Relaxed surfaces of Ru4KSb12 (Im-3)

Miller indices refer to the conventional cell with roughly a = 9.3 Å. A slab's termination, or an adsorbate's site, needn't be the most stable one. Unless it was free, the lattice is the bulk crystal's, which may come from another functional.

A (110) slab (2 K, 8 Ru and 24 Sb atoms), relaxed in RPBE with the first 14 atoms held:
34
Lattice="8.222 0 0 -2.7407 7.7517 0 0 0 27.9167" pbc="T T F"
Sb 3.748 1.311 11.316
Sb 5.494 3.781 11.316
Ru 1.37 1.938 12.37
Sb 1.734 4.588 12.386
Ru 4.111 5.814 12.37
Sb -1.734 7.04 12.354
Sb 5.468 0.094 13.424
Sb 7.215 2.565 13.424
Sb 0.013 5.805 14.493
Sb 2.754 2.042 14.657
Sb 4.474 4.475 14.657
K 0 0 15.726
Ru 4.111 0 15.726
Ru -1.37 3.876 15.726
Sb 1.74 0.516 7.997
Sb 5.575 5.939 7.997
Sb 5.496 1.928 8.139
K 2.526 4.028 8.494
Ru 4.112 0.059 9.046
Ru 6.796 3.855 9.046
Sb 0.024 1.838 10.094
Sb 3.756 7.117 10.094
Sb -0.011 5.822 10.249
Sb 0.999 3.266 16.763
Sb 2.735 5.721 16.763
Sb 5.498 1.926 16.999
Sb -1.737 5.193 18.013
Sb 0.006 7.658 18.013
Sb 7.365 0.606 18.937
Sb 3.637 3.242 18.947
Ru 1.349 1.968 19.01
Ru 4.075 5.824 19.01
Sb 0.065 3.995 20.07
Sb 1.737 6.359 20.07

A (110) slab (2 K, 8 Ru and 24 Sb atoms), relaxed in RPBE with the first 17 atoms held:
34
Lattice="8.222 0 0 -2.7407 7.7517 0 0 0 27.9167" pbc="T T F"
Sb 1.74 0.516 6.747
Sb 5.575 5.939 6.747
Sb 5.496 1.928 6.889
K 2.526 4.028 7.244
Ru 4.112 0.059 7.796
Ru 6.796 3.855 7.796
Sb 0.024 1.838 8.844
Sb 3.756 7.117 8.844
Sb -0.011 5.822 8.999
Sb 3.748 1.311 10.066
Sb 5.494 3.781 10.066
Ru 1.37 1.938 11.12
Sb 1.734 4.588 11.136
Ru 4.111 5.814 11.12
Sb -1.734 7.04 11.104
Sb 5.468 0.094 12.174
Sb 7.215 2.565 12.174
Sb 0.002 5.812 13.218
Sb 2.741 2.046 13.414
Sb 4.466 4.486 13.414
K -2.721 7.738 14.35
Ru 4.096 0.01 14.486
Ru 6.838 3.886 14.486
Sb 0.986 3.272 15.511
Sb 2.725 5.731 15.511
Sb 5.495 1.928 15.742
Sb -1.75 5.207 16.76
Sb -0.011 7.667 16.76
Sb 7.368 0.604 17.65
Sb 3.629 3.247 17.692
Ru 1.341 1.976 17.757
Ru 4.065 5.829 17.757
Sb 0.056 4.003 18.815
Sb 1.726 6.365 18.815

A (110) slab with OH added as an adsorbate (1 H, 2 K, 1 O, 8 Ru and 24 Sb atoms), relaxed in RPBE with the first 17 atoms held:
36
Lattice="8.222 0 0 -2.7407 7.7517 0 0 0 27.9167" pbc="T T F"
Sb 0.065 3.995 6.596
Sb 1.737 6.359 6.596
Sb 7.365 0.606 7.729
Ru 1.349 1.968 7.657
Sb 3.637 3.242 7.72
Ru 4.075 5.824 7.657
Sb -1.737 5.193 8.653
Sb 0.006 7.658 8.653
Sb 5.498 1.926 9.667
Sb 0.999 3.266 9.904
Sb 2.735 5.721 9.904
K 0 0 10.94
Ru 4.111 0 10.94
Ru -1.37 3.876 10.94
Sb 2.754 2.042 12.01
Sb 4.474 4.475 12.01
Sb 0.013 5.805 12.174
Sb 5.475 0.103 13.242
Sb 7.214 2.555 13.25
Ru 1.367 1.931 14.293
Sb 1.761 4.567 14.299
Ru 4.111 5.823 14.304
Sb -1.732 7.039 14.273
Sb 3.728 1.379 15.344
Sb 5.451 3.791 15.353
Sb 0.052 5.825 16.39
Sb 0.055 1.929 16.593
Sb 3.7 7.139 16.559
Ru 4.096 0.092 17.581
Ru 6.802 3.899 17.595
Sb 5.216 2.156 18.547
Sb 5.671 6.051 18.5
Sb 1.794 0.657 18.744
K 2.094 4.626 19.34
O 4.103 2.993 20.151
H 3.614 2.233 20.522

A (110) slab with OH added as an adsorbate (1 H, 2 K, 1 O, 8 Ru and 24 Sb atoms), relaxed in RPBE with the first 17 atoms held:
36
Lattice="8.222 0 0 -2.7407 7.7517 0 0 0 27.9167" pbc="T T F"
Sb 0.065 3.995 6.596
Sb 1.737 6.359 6.596
Sb 7.365 0.606 7.729
Ru 1.349 1.968 7.657
Sb 3.637 3.242 7.72
Ru 4.075 5.824 7.657
Sb -1.737 5.193 8.653
Sb 0.006 7.658 8.653
Sb 5.498 1.926 9.667
Sb 0.999 3.266 9.904
Sb 2.735 5.721 9.904
K 0 0 10.94
Ru 4.111 0 10.94
Ru -1.37 3.876 10.94
Sb 2.754 2.042 12.01
Sb 4.474 4.475 12.01
Sb 0.013 5.805 12.174
Sb 7.205 2.544 13.232
Sb 5.459 0.108 13.264
Sb -1.757 7.037 14.244
Ru 1.367 1.927 14.29
Sb 1.753 4.557 14.288
Ru 4.089 5.806 14.301
Sb 5.396 3.738 15.328
Sb 3.705 1.304 15.404
Sb -0.05 5.816 16.338
Sb -0.007 1.843 16.532
Sb 3.759 7.094 16.575
Ru 6.747 3.865 17.566
Ru 1.37 7.698 17.786
Sb 5.447 1.94 18.458
K 2.444 4.124 18.511
Sb 5.644 5.992 18.613
Sb 1.694 0.633 18.674
O 1.56 6.325 19.359
H 0.869 6.493 20.017

A (110) slab with OH added as an adsorbate (1 H, 2 K, 1 O, 8 Ru and 24 Sb atoms), relaxed in RPBE with the first 17 atoms held:
36
Lattice="8.222 0 0 -2.7407 7.7517 0 0 0 27.9167" pbc="T T F"
Sb 1.74 0.516 6.747
Sb 5.575 5.939 6.747
Sb 5.496 1.928 6.889
K 2.526 4.028 7.244
Ru 4.112 0.059 7.796
Ru 6.796 3.855 7.796
Sb 0.024 1.838 8.844
Sb 3.756 7.117 8.844
Sb -0.011 5.822 8.999
Sb 3.748 1.311 10.066
Sb 5.494 3.781 10.066
Ru 1.37 1.938 11.12
Sb 1.734 4.588 11.136
Ru 4.111 5.814 11.12
Sb -1.734 7.04 11.104
Sb 5.468 0.094 12.174
Sb 7.215 2.565 12.174
Sb -0.001 5.816 13.222
Sb 2.747 2.045 13.404
Sb 4.464 4.493 13.419
K -2.72 7.731 14.358
Ru 4.092 0.016 14.481
Ru 6.831 3.891 14.486
Sb 0.984 3.245 15.472
Sb 2.705 5.739 15.512
Sb 5.49 1.935 15.746
Sb -1.771 5.221 16.778
Sb 0.009 7.643 16.781
Sb 7.365 0.606 17.658
Ru 1.334 1.972 17.741
Sb 3.618 3.26 17.681
Ru 4.014 5.842 17.749
Sb 0.148 4.078 18.737
Sb 1.76 6.517 18.959
O -0.83 3.712 20.479
H -1.073 4.553 20.904

A (110) slab (2 K, 8 Ru and 24 Sb atoms), relaxed in RPBE with the first 17 atoms held:
34
Lattice="8.222 0 0 -2.7407 7.7517 0 0 0 27.9167" pbc="T T F"
Sb 0.065 3.995 6.596
Sb 1.737 6.359 6.596
Sb 7.365 0.606 7.729
Ru 1.349 1.968 7.657
Sb 3.637 3.242 7.72
Ru 4.075 5.824 7.657
Sb -1.737 5.193 8.653
Sb 0.006 7.658 8.653
Sb 5.498 1.926 9.667
Sb 0.999 3.266 9.904
Sb 2.735 5.721 9.904
K 0 0 10.94
Ru 4.111 0 10.94
Ru -1.37 3.876 10.94
Sb 2.754 2.042 12.01
Sb 4.474 4.475 12.01
Sb 0.013 5.805 12.174
Sb 5.483 0.097 13.241
Sb 7.217 2.549 13.242
Ru 1.375 1.934 14.293
Sb 1.754 4.57 14.296
Ru 4.114 5.807 14.299
Sb -1.743 7.044 14.264
Sb 3.738 1.359 15.348
Sb 5.456 3.772 15.352
Sb -0.011 5.832 16.388
Sb 0.022 1.85 16.568
Sb 3.745 7.137 16.55
Ru 4.1 0.076 17.603
Ru 6.79 3.867 17.611
K 2.491 4.081 18.266
Sb 5.48 1.944 18.511
Sb 5.597 5.978 18.616
Sb 1.746 0.557 18.695

A (110) slab with O2H added as an adsorbate (1 H, 2 K, 2 O, 8 Ru and 24 Sb atoms), relaxed in RPBE with the first 17 atoms held:
37
Lattice="8.222 0 0 -2.7407 7.7517 0 0 0 27.9167" pbc="T T F"
Sb 0.065 3.995 6.596
Sb 1.737 6.359 6.596
Sb 7.365 0.606 7.729
Ru 1.349 1.968 7.657
Sb 3.637 3.242 7.72
Ru 4.075 5.824 7.657
Sb -1.737 5.193 8.653
Sb 0.006 7.658 8.653
Sb 5.498 1.926 9.667
Sb 0.999 3.266 9.904
Sb 2.735 5.721 9.904
K 0 0 10.94
Ru 4.111 0 10.94
Ru -1.37 3.876 10.94
Sb 2.754 2.042 12.01
Sb 4.474 4.475 12.01
Sb 0.013 5.805 12.174
Sb 5.52 0.097 13.189
Sb 7.222 2.541 13.217
Ru 1.353 1.946 14.297
Sb 1.761 4.562 14.323
Ru 4.085 5.828 14.289
Sb -1.748 7.055 14.257
Sb 3.695 1.304 15.323
Sb 5.507 3.854 15.338
Sb -0.029 5.812 16.401
Sb 3.841 7.166 16.525
Sb 0.067 1.923 16.591
Ru 6.837 3.857 17.748
Sb 4.538 2.489 17.945
Ru 1.488 7.553 17.9
Sb 5.573 6.049 18.595
Sb 1.774 0.652 18.662
O 2.113 6.757 19.341
O -0.568 3.512 19.633
K 1.897 4.227 19.932
H -1.182 3.893 20.282

A (110) slab with O2H added as an adsorbate (1 H, 2 K, 2 O, 8 Ru and 24 Sb atoms), relaxed in RPBE with the first 17 atoms held:
37
Lattice="8.222 0 0 -2.7407 7.7517 0 0 0 27.9167" pbc="T T F"
Sb 1.74 0.516 6.747
Sb 5.575 5.939 6.747
Sb 5.496 1.928 6.889
K 2.526 4.028 7.244
Ru 4.112 0.059 7.796
Ru 6.796 3.855 7.796
Sb 0.024 1.838 8.844
Sb 3.756 7.117 8.844
Sb -0.011 5.822 8.999
Sb 3.748 1.311 10.066
Sb 5.494 3.781 10.066
Ru 1.37 1.938 11.12
Sb 1.734 4.588 11.136
Ru 4.111 5.814 11.12
Sb -1.734 7.04 11.104
Sb 5.468 0.094 12.174
Sb 7.215 2.565 12.174
Sb 0.003 5.812 13.222
Sb 2.742 2.042 13.416
Sb 4.456 4.495 13.424
K -2.726 7.745 14.357
Ru 6.837 3.895 14.473
Ru 1.357 7.751 14.481
Sb 0.98 3.267 15.512
Sb 2.726 5.748 15.541
Sb 5.5 1.931 15.709
Sb -1.783 5.247 16.742
Sb -0.009 7.695 16.764
Sb 7.319 0.653 17.683
Ru 1.325 1.985 17.787
Sb 3.732 3.193 17.767
Ru 4.039 5.862 17.769
Sb 0.192 4.153 18.646
Sb 1.765 6.547 18.935
O 5.188 2.2 19.009
O 4.997 2.478 20.454
H 4.589 1.635 20.738

A (110) slab with O2H added as an adsorbate (1 H, 2 K, 2 O, 8 Ru and 24 Sb atoms), relaxed in RPBE with the first 17 atoms held:
37
Lattice="8.222 0 0 -2.7407 7.7517 0 0 0 27.9167" pbc="T T F"
Sb 1.74 0.516 6.747
Sb 5.575 5.939 6.747
Sb 5.496 1.928 6.889
K 2.526 4.028 7.244
Ru 4.112 0.059 7.796
Ru 6.796 3.855 7.796
Sb 0.024 1.838 8.844
Sb 3.756 7.117 8.844
Sb -0.011 5.822 8.999
Sb 3.748 1.311 10.066
Sb 5.494 3.781 10.066
Ru 1.37 1.938 11.12
Sb 1.734 4.588 11.136
Ru 4.111 5.814 11.12
Sb -1.734 7.04 11.104
Sb 5.468 0.094 12.174
Sb 7.215 2.565 12.174
Sb -0.001 5.813 13.225
Sb 2.742 2.035 13.41
Sb 4.461 4.494 13.419
K -0.001 0.005 14.395
Ru 4.102 0 14.483
Ru 6.832 3.892 14.479
Sb 0.983 3.264 15.495
Sb 2.731 5.745 15.531
Sb 5.476 1.944 15.719
Sb -1.797 5.239 16.745
Sb -0.022 7.668 16.75
Sb 3.639 3.243 17.689
Sb 7.247 0.716 17.778
Ru 1.349 1.975 17.763
Ru 4.031 5.839 17.788
Sb 0.125 4.057 18.678
Sb 1.735 6.459 18.901
O 6.464 1.929 19.404
O 5.001 2.124 19.59
H 4.673 1.201 19.756

A (110) slab with O2H added as an adsorbate (1 H, 2 K, 2 O, 8 Ru and 24 Sb atoms), relaxed in RPBE with the first 17 atoms held:
37
Lattice="8.222 0 0 -2.7407 7.7517 0 0 0 27.9167" pbc="T T F"
Sb 1.74 0.516 6.747
Sb 5.575 5.939 6.747
Sb 5.496 1.928 6.889
K 2.526 4.028 7.244
Ru 4.112 0.059 7.796
Ru 6.796 3.855 7.796
Sb 0.024 1.838 8.844
Sb 3.756 7.117 8.844
Sb -0.011 5.822 8.999
Sb 3.748 1.311 10.066
Sb 5.494 3.781 10.066
Ru 1.37 1.938 11.12
Sb 1.734 4.588 11.136
Ru 4.111 5.814 11.12
Sb -1.734 7.04 11.104
Sb 5.468 0.094 12.174
Sb 7.215 2.565 12.174
Sb 0.003 5.819 13.219
Sb 2.733 2.04 13.412
Sb 4.449 4.492 13.42
K -2.723 7.74 14.352
Ru 4.1 0.006 14.492
Ru 6.823 3.898 14.472
Sb 0.988 3.299 15.496
Sb 2.768 5.743 15.55
Sb 5.473 1.943 15.706
Sb -1.719 5.195 16.748
Sb -0.042 7.689 16.747
Sb 7.325 0.684 17.659
Ru 1.327 2.004 17.734
Sb 3.604 3.267 17.677
Ru 4.155 5.865 18.028
Sb 1.667 6.362 18.762
Sb -0.003 4.008 18.851
O 5.165 5.703 19.698
O 5.134 6.791 20.682
H 4.181 7.028 20.682
